Relaxed structures: Fd-3m Bi2Ir2O7(100) on Pnna GeAsSe(001)

2 cells of Bi2Ir2O7(100) on 2 of GeAsSe(001), with [010] along [100]; the film is strained by −1.1% and −1.2% in the plane and +1.3% along its normal. The learned potential PET-MAD placed the film on the substrate, for up to three pairs of terminations. DFT then relaxed up to 6 Å on each side of the interface, with the rest of the substrate held and the rest of the film rigid, and the same atoms of each slab alone.

The interface (32 As, 20 Bi, 32 Ge, 20 Ir, 70 O and 32 Se atoms), relaxed in r2SCAN+rVV10:
206
Lattice="10.1823 0 0 0 10.1889 0 0 0 50.4" pbc="T T F"
Se 4.739 1.583 7.402
Se 9.83 1.583 7.402
Se 2.9 8.609 7.4
Se 7.992 8.609 7.4
As 2.148 4.232 7.678
As 7.239 4.232 7.678
As 0.402 5.965 7.677
As 5.493 5.965 7.677
Ge 3.823 0 8.885
Ge 8.914 0 8.885
Ge 1.03 2.556 9.076
Ge 6.122 2.556 9.076
Ge 1.521 7.64 9.078
Ge 6.612 7.64 9.078
Ge 3.821 5.096 9.281
Ge 8.912 5.096 9.281
As 2.145 0.879 10.477
As 7.237 0.879 10.477
As 0.406 9.315 10.482
As 5.497 9.315 10.482
Se 4.718 3.491 10.756
Se 9.809 3.491 10.756
Se 2.925 6.698 10.756
Se 8.016 6.698 10.756
Se 2.181 3.502 13.379
Se 7.272 3.502 13.379
Se 0.365 6.687 13.379
Se 5.456 6.687 13.379
As 4.691 0.873 13.614
As 9.783 0.873 13.614
As 2.945 9.316 13.614
As 8.037 9.316 13.614
Ge 1.273 5.094 14.865
Ge 6.364 5.094 14.865
Ge 3.595 2.547 15.041
Ge 8.687 2.547 15.041
Ge 4.041 7.642 15.041
Ge 9.133 7.642 15.041
Ge 1.273 0 15.216
Ge 6.364 0 15.216
As 4.691 4.222 16.467
As 9.783 4.222 16.467
As 2.945 5.967 16.467
As 8.037 5.967 16.467
Se 2.181 1.592 16.702
Se 7.272 1.592 16.702
Se 0.365 8.597 16.702
Se 5.456 8.597 16.702
Se 4.726 1.592 19.301
Se 9.818 1.592 19.301
Se 2.91 8.597 19.301
Se 8.002 8.597 19.301
As 2.146 4.222 19.536
As 7.237 4.222 19.536
As 0.4 5.967 19.536
As 5.491 5.967 19.536
Ge 3.818 0 20.787
Ge 8.909 0 20.787
Ge 1.05 2.547 20.962
Ge 6.141 2.547 20.962
Ge 1.496 7.642 20.962
Ge 6.587 7.642 20.962
Ge 3.818 5.094 21.138
Ge 8.909 5.094 21.138
As 2.146 0.873 22.389
As 7.237 0.873 22.389
As 0.4 9.316 22.389
As 5.491 9.316 22.389
Se 4.726 3.502 22.624
Se 9.818 3.502 22.624
Se 2.91 6.687 22.624
Se 8.002 6.687 22.624
As 9.704 0.92 25.238
Se 2.208 3.44 25.297
Se 5.548 6.632 25.324
As 8.06 9.23 25.293
As 3.182 9.479 25.256
Se 10.086 6.172 25.373
As 4.933 1.092 25.541
Se 7.225 3.466 25.736
Ge 1.355 0.129 26.663
Ge 3.99 7.694 26.744
Ge 1.177 4.881 26.889
Ge 8.967 7.611 26.913
Ge 3.687 2.653 26.967
Ge 6.52 10.096 27.014
Ge 8.894 2.381 27.07
Ge 6.358 5.233 27.085
Se 0.555 8.657 28.096
As 2.833 6.127 28.233
As 4.525 4.386 28.496
Se 7.944 0.859 28.627
Se 2.436 1.254 28.561
Se 5.126 8.863 28.585
As 10.001 3.842 28.656
As 7.83 6.315 28.703
Ir 1.159 2.534 30.229
Ir 6.386 7.567 30.246
Bi 5.683 1.966 30.425
Bi 0.662 6.942 30.515
O 10.047 1.207 30.84
O 5.042 6.26 30.808
O 7.175 3.409 30.937
O 2.115 8.448 31.02
O 7.211 0.676 31.543
O 2.301 1.567 31.595
O 4.451 3.462 31.592
O 0.262 3.596 31.633
O 2.189 5.714 31.595
O 7.412 6.636 31.648
O 9.565 8.513 31.555
O 5.375 8.677 31.598
O 4.764 0.964 32.142
O 9.881 6.053 32.231
Bi 1.013 9.962 32.346
Bi 8.64 2.307 32.373
Bi 6.115 4.842 32.384
Bi 3.601 7.4 32.375
Ir 3.557 2.293 32.921
Ir 8.666 7.405 32.942
Ir 6.105 9.95 32.9
Ir 1.034 4.83 32.959
O 2.313 3.572 33.723
O 7.402 8.698 33.693
O 9.883 1.008 33.855
O 4.822 6.08 33.884
O 2.711 1.031 34.16
O 6.9 1 34.163
O 4.801 3.079 34.181
O 9.954 3.982 34.187
O 1.836 6.086 34.185
O 7.815 6.161 34.195
O 9.913 8.209 34.175
O 4.863 9.089 34.162
O 7.372 3.569 34.567
O 2.291 8.654 34.552
Bi 0.978 2.252 35.334
Bi 3.599 4.872 35.346
Bi 6.072 7.362 35.328
Bi 8.673 9.977 35.33
Ir 6.12 2.303 35.406
Ir 8.636 4.819 35.404
Ir 1.036 7.401 35.405
Ir 3.545 9.91 35.395
O 4.836 1.013 36.223
O 9.927 6.107 36.223
O 2.291 0.567 36.682
O 7.375 1.465 36.681
O 2.285 3.564 36.686
O 5.277 3.564 36.675
O 9.475 3.572 36.687
O 7.382 5.662 36.682
O 2.284 6.559 36.681
O 0.186 8.659 36.675
O 4.384 8.666 36.687
O 7.376 8.659 36.686
O 9.923 1.019 37.133
O 4.832 6.114 37.133
Bi 3.607 2.242 38.012
Ir 8.646 2.297 37.966
Ir 6.128 4.815 37.96
Bi 8.698 7.336 38.012
Ir 3.554 7.392 37.966
Ir 1.037 9.91 37.96
Bi 0.993 4.857 38.073
Bi 6.084 9.952 38.073
O 7.385 3.557 38.781
O 2.294 8.651 38.781
O 1.874 1.002 39.237
O 7.848 0.967 39.204
O 9.972 3.094 39.204
O 4.848 3.977 39.238
O 2.757 6.061 39.204
O 6.965 6.096 39.237
O 4.88 8.188 39.204
O 9.939 9.071 39.238
O 4.802 1.046 39.518
O 9.893 6.14 39.518
O 2.278 3.571 39.705
O 7.369 8.665 39.705
Ir 1.029 2.249 40.488
Ir 3.601 4.819 40.489
Ir 6.12 7.344 40.488
Ir 8.692 9.913 40.489
Bi 6.08 2.371 40.901
Bi 8.563 4.859 40.899
Bi 0.989 7.465 40.901
Bi 3.471 9.954 40.899
O 9.995 0.942 41.215
O 4.904 6.036 41.215
O 7.602 0.542 41.905
O 2.189 1.356 41.867
O 0.2 3.33 41.907
O 4.491 3.66 41.867
O 2.511 5.637 41.905
O 7.28 6.45 41.867
O 5.292 8.424 41.907
O 9.582 8.755 41.867
O 4.997 0.845 42.33
O 10.088 5.939 42.33
O 7.2 3.741 42.419
O 2.109 8.835 42.419
Ir 1.201 4.639 42.734
Ir 6.292 9.733 42.734
Bi 0.698 0.063 42.977
Bi 5.789 5.157 42.977

The strained slab of Fd-3m Bi2Ir2O7(100) alone (20 Bi, 20 Ir and 70 O atoms), relaxed in r2SCAN+rVV10:
110
Lattice="10.1823 0 0 0 10.1889 0 0 0 25.6" pbc="T T F"
Bi 5.802 1.979 6.532
Bi 0.711 7.073 6.532
Ir 1.247 2.514 6.867
Ir 6.339 7.608 6.867
O 7.211 3.389 7.144
O 2.12 8.483 7.144
O 10.109 1.196 7.156
O 5.018 6.291 7.156
O 7.292 0.684 7.649
O 2.534 1.468 7.596
O 4.507 3.468 7.649
O 0.203 3.803 7.594
O 2.2 5.779 7.649
O 7.625 6.562 7.596
O 9.598 8.562 7.649
O 5.294 8.897 7.594
O 4.911 1.086 8.273
O 10.002 6.181 8.273
Bi 8.569 2.25 8.62
Bi 6.071 4.746 8.621
Bi 3.477 7.345 8.62
Bi 0.98 9.841 8.621
Ir 3.62 2.307 9.032
Ir 1.04 4.889 9.031
Ir 8.712 7.401 9.032
Ir 6.131 9.984 9.031
O 2.302 3.57 9.834
O 7.393 8.664 9.834
O 9.9 0.985 10.007
O 4.808 6.08 10.007
O 6.993 1.033 10.254
O 2.754 1.061 10.285
O 4.857 3.169 10.255
O 9.976 4.019 10.282
O 1.902 6.128 10.254
O 7.845 6.155 10.285
O 9.948 8.263 10.255
O 4.885 9.114 10.282
O 7.392 3.572 10.658
O 2.301 8.667 10.658
Bi 1.009 2.284 11.44
Bi 6.1 7.378 11.44
Ir 6.135 2.308 11.513
Ir 8.654 4.828 11.512
Bi 3.603 4.882 11.507
Ir 1.043 7.403 11.513
Ir 3.563 9.922 11.512
Bi 8.694 9.977 11.507
O 4.84 1.01 12.34
O 9.931 6.104 12.34
O 2.295 0.564 12.799
O 7.379 1.461 12.797
O 2.289 3.561 12.803
O 5.281 3.561 12.791
O 9.479 3.568 12.804
O 7.387 5.658 12.799
O 2.288 6.556 12.797
O 0.19 8.655 12.791
O 4.388 8.663 12.804
O 7.38 8.655 12.803
O 9.927 1.016 13.25
O 4.836 6.11 13.25
Bi 3.611 2.239 14.128
Ir 8.65 2.294 14.082
Ir 6.132 4.812 14.076
Bi 8.703 7.333 14.128
Ir 3.559 7.388 14.082
Ir 1.041 9.906 14.076
Bi 0.997 4.854 14.189
Bi 6.088 9.948 14.189
O 7.39 3.553 14.897
O 2.299 8.648 14.897
O 7.852 0.963 15.32
O 9.976 3.09 15.32
O 2.761 6.058 15.32
O 4.885 8.185 15.32
O 1.878 0.998 15.354
O 4.852 3.974 15.354
O 6.969 6.093 15.354
O 9.943 9.068 15.354
O 4.806 1.042 15.634
O 9.897 6.137 15.634
O 2.282 3.567 15.822
O 7.373 8.662 15.822
Ir 1.033 2.246 16.605
Ir 3.605 4.815 16.605
Ir 6.124 7.341 16.605
Ir 8.697 9.91 16.605
Bi 6.084 2.367 17.017
Bi 8.567 4.856 17.015
Bi 0.993 7.462 17.017
Bi 3.476 9.95 17.015
O 10 0.939 17.331
O 4.909 6.033 17.331
O 7.606 0.539 18.021
O 2.193 1.353 17.984
O 0.205 3.327 18.023
O 4.495 3.657 17.984
O 2.515 5.633 18.021
O 7.284 6.447 17.984
O 5.296 8.421 18.023
O 9.586 8.751 17.984
O 5.001 0.841 18.447
O 10.092 5.936 18.447
O 7.204 3.737 18.536
O 2.113 8.832 18.536
Ir 1.205 4.636 18.851
Ir 6.296 9.73 18.851
Bi 0.702 0.06 19.093
Bi 5.793 5.154 19.093
